Relaxed surfaces of SrMn4O8 (P21/c)

Miller indices refer to the conventional cell with roughly a = 5.6 Å, b = 11.8 Å, c = 8.9 Å, beta = 89.8°. A slab's termination, or an adsorbate's site, needn't be the most stable one. Unless it was free, the lattice is the bulk crystal's, which may come from another functional.

A (010) slab with H2O added as an adsorbate (2 H, 32 Mn, 65 O and 8 Sr atoms, net moment 24 μB), relaxed in r2SCAN with the first 30 atoms held:
107
Lattice="-5.5762 9.0683 0 -5.6295 -9.0683 0 0 0 25.6928" pbc="T T F"
O -6.314 -0.279 6.613
O -0.711 -0.279 6.613
O -9.103 -0.25 6.636
O -3.5 -0.25 6.636
Sr -6.375 -6.919 6.703
Sr -6.349 2.149 6.703
O -7.697 -4.975 6.982
O -7.67 4.093 6.982
O -4.949 -5.064 7.319
O -7.725 -2.511 7.268
O -2.122 -2.511 7.268
O -4.922 4.004 7.319
Mn -6.339 -3.755 7.407
Mn -3.501 -3.815 7.369
O -4.888 -2.526 7.376
Mn -6.313 5.313 7.407
Mn -3.474 5.253 7.369
O -4.862 6.542 7.376
Mn -10.497 -0.696 7.692
Mn -7.728 -0.722 7.719
Mn -4.894 -0.696 7.692
Mn -2.125 -0.721 7.719
O -4.958 -7.965 8.571
O -7.686 1.085 8.567
O -4.932 1.103 8.571
O -2.083 1.085 8.567
O -9.114 -0.956 9.031
O -6.305 -0.975 9.037
O -3.511 -0.956 9.031
O -0.702 -0.975 9.037
O -3.51 -4.15 9.515
O -6.318 -4.143 9.528
O -6.291 4.926 9.527
O -3.484 4.918 9.516
Mn -4.893 3.669 9.649
Mn -4.92 -5.4 9.654
Mn -9.091 0.756 9.836
Mn -3.488 0.756 9.837
Mn -6.321 0.722 9.859
Mn -0.718 0.722 9.858
Mn -7.725 -5.179 10.252
Mn -7.699 3.89 10.251
O -6.31 -6.498 10.414
O -9.117 2.572 10.417
O -6.283 2.571 10.411
O -3.514 2.573 10.415
Sr -4.898 -2.338 10.587
Sr -4.872 6.733 10.589
O -10.493 0.271 10.973
O -7.722 0.29 11.002
O -4.892 0.272 10.975
O -2.117 0.289 11
O -4.906 -4.257 12.233
O -7.733 -4.237 12.21
O -7.706 4.831 12.205
O -4.881 4.816 12.239
Sr -4.91 -6.877 12.609
Sr -4.888 2.21 12.605
O -9.134 -1.964 12.795
O -6.297 -1.966 12.794
O -3.53 -1.964 12.801
O -6.274 7.102 12.799
Mn -7.717 -0.648 12.953
Mn -2.111 -0.645 12.95
Mn -6.336 -3.807 13.355
Mn -3.503 -3.782 13.372
Mn -6.309 5.264 13.355
Mn -3.474 5.296 13.38
Mn -4.912 -0.852 13.534
Mn -10.514 -0.873 13.566
O -6.312 0.406 13.65
O -3.498 0.405 13.649
O -9.104 0.376 13.695
O -0.698 0.396 13.661
O -6.321 -5.517 14.161
O -3.524 -5.504 14.16
O -6.291 3.556 14.162
O -3.499 3.58 14.175
O -4.924 5.638 14.647
O -7.693 -3.451 14.651
O -4.94 -3.452 14.652
O -7.68 5.604 14.658
Mn -7.742 -5.253 15.486
Mn -4.922 -5.262 15.491
Mn -7.703 3.784 15.465
Mn -4.881 3.839 15.512
O -4.902 -7.089 15.808
O -4.92 -0.534 15.801
Mn -9.087 0.688 15.836
Mn -3.486 0.739 15.779
Mn -6.325 0.763 15.766
Mn -0.726 0.762 15.768
O -4.881 2.006 15.814
O -10.547 -0.553 15.888
O -7.709 1.997 15.913
O -2.103 2.019 15.925
O -2.101 -0.461 16.125
O -7.665 -0.464 16.212
O -3.515 -4.859 16.573
O -6.32 -4.831 16.587
Sr -6.284 -2.391 16.611
O -6.31 4.238 16.588
O -3.488 4.272 16.572
Sr -6.37 6.672 16.595
H -3.538 -1.837 16.833
H -3.577 -3.403 17.15
O -3.647 -2.484 17.548

A (010) slab with H2O added as an adsorbate (2 H, 32 Mn, 65 O and 8 Sr atoms, net moment 24 μB), relaxed in r2SCAN with the first 30 atoms held:
107
Lattice="-5.5762 9.0683 0 -5.6295 -9.0683 0 0 0 25.6928" pbc="T T F"
O -6.314 -0.279 6.613
O -0.711 -0.279 6.613
O -9.103 -0.25 6.636
O -3.5 -0.25 6.636
Sr -6.375 -6.919 6.703
Sr -6.349 2.149 6.703
O -7.697 -4.975 6.982
O -7.67 4.093 6.982
O -4.949 -5.064 7.319
O -7.725 -2.511 7.268
O -2.122 -2.511 7.268
O -4.922 4.004 7.319
Mn -6.339 -3.755 7.407
Mn -3.501 -3.815 7.369
O -4.888 -2.526 7.376
Mn -6.313 5.313 7.407
Mn -3.474 5.253 7.369
O -4.862 6.542 7.376
Mn -10.497 -0.696 7.692
Mn -7.728 -0.722 7.719
Mn -4.894 -0.696 7.692
Mn -2.125 -0.721 7.719
O -4.958 -7.965 8.571
O -7.686 1.085 8.567
O -4.932 1.103 8.571
O -2.083 1.085 8.567
O -9.114 -0.956 9.031
O -6.305 -0.975 9.037
O -3.511 -0.956 9.031
O -0.702 -0.975 9.037
O -3.51 -4.151 9.514
O -6.318 -4.143 9.527
O -6.291 4.926 9.526
O -3.483 4.918 9.515
Mn -4.893 3.668 9.649
Mn -4.919 -5.4 9.654
Mn -9.091 0.756 9.836
Mn -3.488 0.756 9.837
Mn -6.321 0.722 9.859
Mn -0.718 0.722 9.859
Mn -7.725 -5.179 10.251
Mn -7.699 3.89 10.251
O -6.31 -6.498 10.414
O -9.117 2.572 10.417
O -6.283 2.571 10.411
O -3.514 2.573 10.415
Sr -4.898 -2.337 10.587
Sr -4.872 6.731 10.586
O -10.494 0.271 10.974
O -7.722 0.29 11.002
O -4.891 0.272 10.975
O -2.117 0.289 11.001
O -4.905 -4.257 12.233
O -7.732 -4.238 12.208
O -7.707 4.831 12.204
O -4.881 4.815 12.235
Sr -4.91 -6.876 12.611
Sr -4.887 2.208 12.606
O -9.133 -1.964 12.79
O -6.297 -1.965 12.793
O -3.53 -1.963 12.799
O -6.274 7.103 12.793
Mn -2.112 -0.646 12.95
Mn -7.716 -0.648 12.952
Mn -6.335 -3.806 13.354
Mn -3.504 -3.78 13.372
Mn -6.309 5.264 13.351
Mn -3.473 5.295 13.376
Mn -4.911 -0.854 13.539
Mn -10.513 -0.871 13.556
O -6.312 0.405 13.649
O -9.104 0.378 13.691
O -3.497 0.402 13.653
O -0.7 0.393 13.665
O -6.32 -5.515 14.162
O -3.524 -5.502 14.161
O -6.291 3.557 14.161
O -3.499 3.58 14.172
O -7.695 -3.451 14.648
O -4.94 -3.449 14.65
O -4.922 5.639 14.643
O -7.677 5.608 14.654
Mn -7.742 -5.253 15.484
Mn -4.921 -5.258 15.493
Mn -7.703 3.789 15.466
Mn -4.88 3.838 15.509
O -4.906 -7.086 15.809
O -4.924 -0.53 15.802
Mn -9.088 0.695 15.832
Mn -3.487 0.736 15.784
Mn -6.326 0.767 15.766
Mn -0.728 0.761 15.774
O -4.879 2.007 15.813
O -10.546 -0.548 15.884
O -7.71 2.003 15.914
O -2.104 2.018 15.925
O -2.102 -0.466 16.148
O -7.67 -0.458 16.207
O -3.513 -4.85 16.572
O -6.322 -4.831 16.585
Sr -6.299 -2.388 16.618
O -6.307 4.241 16.586
O -3.489 4.275 16.569
Sr -6.342 6.673 16.572
H -3.581 -1.823 16.908
H -3.627 -3.388 17.199
O -3.774 -2.481 17.596

A (010) slab with NH3 added as an adsorbate (3 H, 32 Mn, 1 N, 64 O and 8 Sr atoms, net moment 24 μB), relaxed in r2SCAN with the first 30 atoms held:
108
Lattice="-5.5762 9.0683 0 -5.6295 -9.0683 0 0 0 25.6928" pbc="T T F"
O -6.314 -0.279 6.613
O -0.711 -0.279 6.613
O -9.103 -0.25 6.636
O -3.5 -0.25 6.636
Sr -6.375 -6.919 6.703
Sr -6.349 2.149 6.703
O -7.697 -4.975 6.982
O -7.67 4.093 6.982
O -4.949 -5.064 7.319
O -7.725 -2.511 7.268
O -2.122 -2.511 7.268
O -4.922 4.004 7.319
Mn -6.339 -3.755 7.407
Mn -3.501 -3.815 7.369
O -4.888 -2.526 7.376
Mn -6.313 5.313 7.407
Mn -3.474 5.253 7.369
O -4.862 6.542 7.376
Mn -10.497 -0.696 7.692
Mn -7.728 -0.722 7.719
Mn -4.894 -0.696 7.692
Mn -2.125 -0.721 7.719
O -4.958 -7.965 8.571
O -7.686 1.085 8.567
O -4.932 1.103 8.571
O -2.083 1.085 8.567
O -9.114 -0.956 9.031
O -6.305 -0.975 9.037
O -3.511 -0.956 9.031
O -0.702 -0.975 9.037
O -3.51 -4.152 9.512
O -6.318 -4.144 9.525
O -6.292 4.923 9.524
O -3.483 4.915 9.512
Mn -4.92 -5.401 9.654
Mn -4.893 3.667 9.654
Mn -9.091 0.756 9.837
Mn -3.488 0.756 9.837
Mn -6.321 0.722 9.859
Mn -0.718 0.722 9.859
Mn -7.725 -5.18 10.25
Mn -7.699 3.888 10.249
O -6.309 -6.499 10.415
O -9.117 2.571 10.418
O -6.283 2.569 10.414
O -3.514 2.571 10.418
Sr -4.898 -2.336 10.583
Sr -4.872 6.729 10.578
O -10.494 0.271 10.977
O -7.72 0.29 11.003
O -4.891 0.273 10.975
O -2.117 0.29 11.003
O -4.904 -4.258 12.225
O -7.732 -4.242 12.197
O -7.707 4.827 12.196
O -4.88 4.807 12.222
Sr -4.91 -6.868 12.615
Sr -4.887 2.199 12.615
O -9.129 -1.962 12.777
O -6.295 -1.963 12.786
O -3.529 -1.96 12.786
O -6.27 7.104 12.782
Mn -7.711 -0.646 12.949
Mn -2.111 -0.644 12.948
Mn -6.335 -3.805 13.344
Mn -6.308 5.26 13.337
Mn -3.503 -3.774 13.363
Mn -3.473 5.292 13.362
Mn -10.508 -0.863 13.533
Mn -4.908 -0.864 13.552
O -9.1 0.384 13.683
O -6.308 0.397 13.666
O -3.495 0.388 13.679
O -0.701 0.391 13.671
O -6.315 -5.507 14.162
O -3.523 -5.487 14.17
O -6.295 3.563 14.166
O -3.501 3.58 14.167
O -7.701 -3.45 14.632
O -4.944 -3.431 14.631
O -7.673 5.622 14.634
O -4.918 5.64 14.626
Mn -7.742 -5.252 15.478
Mn -4.913 -5.23 15.5
Mn -7.711 3.816 15.48
Mn -4.879 3.841 15.508
O -4.901 -7.058 15.821
Mn -9.086 0.723 15.825
Mn -3.485 0.724 15.822
Mn -6.325 0.784 15.783
Mn -0.722 0.782 15.787
O -4.873 2.014 15.824
O -10.534 -0.523 15.881
O -4.932 -0.52 15.855
O -7.709 2.03 15.931
O -2.108 2.025 15.927
O -7.681 -0.428 16.217
O -2.079 -0.439 16.217
Sr -6.322 6.691 16.472
O -6.328 -4.828 16.582
O -3.516 -4.788 16.578
Sr -6.34 -2.373 16.564
O -6.301 4.261 16.59
O -3.487 4.285 16.565
H -4.259 -3.774 18.117
N -4.887 -3.196 18.688
H -5.413 -3.858 19.248
H -4.314 -2.659 19.329

A (010) slab (32 Mn, 64 O and 8 Sr atoms, net moment 24 μB), relaxed in r2SCAN with the first 30 atoms held:
104
Lattice="-5.5762 9.0683 0 -5.6295 -9.0683 0 0 0 25.6928" pbc="T T F"
O -6.314 -0.279 6.613
O -0.711 -0.279 6.613
O -9.103 -0.25 6.636
O -3.5 -0.25 6.636
Sr -6.375 -6.919 6.703
Sr -6.349 2.149 6.703
O -7.697 -4.975 6.982
O -7.67 4.093 6.982
O -4.949 -5.064 7.319
O -7.725 -2.511 7.268
O -2.122 -2.511 7.268
O -4.922 4.004 7.319
Mn -6.339 -3.755 7.407
Mn -3.501 -3.815 7.369
O -4.888 -2.526 7.376
Mn -6.313 5.313 7.407
Mn -3.474 5.253 7.369
O -4.862 6.542 7.376
Mn -10.497 -0.696 7.692
Mn -7.728 -0.722 7.719
Mn -4.894 -0.696 7.692
Mn -2.125 -0.721 7.719
O -4.958 -7.965 8.571
O -7.686 1.085 8.567
O -4.932 1.103 8.571
O -2.083 1.085 8.567
O -9.114 -0.956 9.031
O -6.305 -0.975 9.037
O -3.511 -0.956 9.031
O -0.702 -0.975 9.037
O -3.51 -4.153 9.511
O -6.319 -4.145 9.523
O -6.292 4.923 9.525
O -3.483 4.915 9.512
Mn -4.92 -5.402 9.653
Mn -4.893 3.667 9.653
Mn -9.091 0.756 9.838
Mn -3.488 0.756 9.838
Mn -6.321 0.722 9.86
Mn -0.718 0.722 9.86
Mn -7.726 -5.181 10.248
Mn -7.699 3.887 10.248
O -6.31 -6.5 10.414
O -9.117 2.57 10.417
O -6.283 2.568 10.414
O -3.514 2.57 10.418
Sr -4.898 -2.339 10.578
Sr -4.872 6.729 10.579
O -10.494 0.272 10.977
O -7.72 0.29 11.004
O -4.891 0.271 10.977
O -2.118 0.29 11.004
O -4.905 -4.26 12.221
O -7.734 -4.24 12.195
O -7.707 4.828 12.195
O -4.878 4.809 12.222
Sr -4.912 -6.869 12.616
Sr -4.885 2.199 12.617
O -9.13 -1.961 12.779
O -6.296 -1.963 12.78
O -3.528 -1.961 12.777
O -6.27 7.106 12.782
Mn -7.713 -0.645 12.948
Mn -2.109 -0.646 12.95
Mn -6.334 -3.809 13.337
Mn -6.307 5.259 13.338
Mn -3.501 -3.775 13.36
Mn -3.475 5.294 13.361
Mn -10.509 -0.864 13.542
Mn -4.906 -0.864 13.537
O -9.1 0.384 13.684
O -6.306 0.391 13.67
O -3.497 0.384 13.682
O -0.702 0.392 13.672
O -6.318 -5.506 14.16
O -3.525 -5.487 14.165
O -6.291 3.563 14.16
O -3.498 3.581 14.165
O -7.699 -3.446 14.631
O -4.945 -3.427 14.625
O -7.673 5.622 14.63
O -4.918 5.641 14.627
Mn -7.741 -5.253 15.478
Mn -4.907 -5.227 15.505
Mn -7.715 3.816 15.477
Mn -4.881 3.841 15.505
O -4.902 -7.058 15.818
Mn -9.09 0.722 15.824
Mn -3.487 0.722 15.826
Mn -6.326 0.782 15.788
Mn -0.723 0.782 15.785
O -4.875 2.011 15.821
O -10.538 -0.527 15.873
O -4.935 -0.527 15.876
O -7.712 2.025 15.926
O -2.109 2.025 15.927
O -7.684 -0.44 16.21
O -2.08 -0.439 16.208
Sr -6.361 -2.382 16.494
Sr -6.335 6.685 16.495
O -6.327 -4.811 16.584
O -3.514 -4.78 16.561
O -6.301 4.257 16.584
O -3.487 4.287 16.561
